Relaxed structures from a DFT study of the hcp Ru(0001) / 7 N atoms per nm² / hcp Ru(0001) junction

They can include metastable forms and reference structures, such as a clean host or a free molecule. Learned potentials proposed many of the starting structures, and made any amorphous part.

One of the parted halves (N3Ru45), relaxed in r2SCAN with the first 18 atoms held:
48
Lattice="8.113 0 0 -4.0565 7.0261 0 0 0 33" pbc="T T F"
Ru -1.345 2.341 23.925
Ru 1.359 2.341 23.925
Ru 4.063 2.341 23.925
Ru -2.697 4.683 23.925
Ru 0.007 4.683 23.925
Ru 2.711 4.683 23.925
Ru -4.05 7.025 23.925
Ru -1.345 7.025 23.925
Ru 1.359 7.025 23.925
Ru 1.359 0.78 26.056
Ru 4.063 0.78 26.056
Ru 6.768 0.78 26.056
Ru 0.007 3.122 26.056
Ru 2.711 3.122 26.056
Ru 5.416 3.122 26.056
Ru -1.345 5.464 26.056
Ru 1.359 5.464 26.056
Ru 4.063 5.464 26.056
N 4.064 2.337 16.493
N 0.007 4.68 16.493
N -4.05 7.022 16.493
Ru 1.381 0.792 17.545
Ru 4.064 0.753 17.546
Ru 6.746 0.792 17.545
Ru 0.007 3.095 17.547
Ru 2.69 3.133 17.545
Ru 5.438 3.133 17.545
Ru 4.063 5.437 17.546
Ru -1.367 5.476 17.545
Ru 1.381 5.476 17.545
Ru -1.344 2.341 19.621
Ru 1.359 2.341 19.62
Ru -2.698 4.683 19.62
Ru 2.712 4.683 19.62
Ru -1.344 7.025 19.621
Ru 1.359 7.025 19.62
Ru 0.007 0 19.684
Ru 4.064 2.342 19.684
Ru 0.007 4.684 19.685
Ru 1.361 0.78 21.813
Ru 4.063 0.777 21.814
Ru 6.766 0.78 21.813
Ru 0.007 3.12 21.814
Ru 2.709 3.122 21.813
Ru 5.417 3.122 21.813
Ru -1.347 5.464 21.812
Ru 1.361 5.464 21.813
Ru 4.063 5.461 21.814
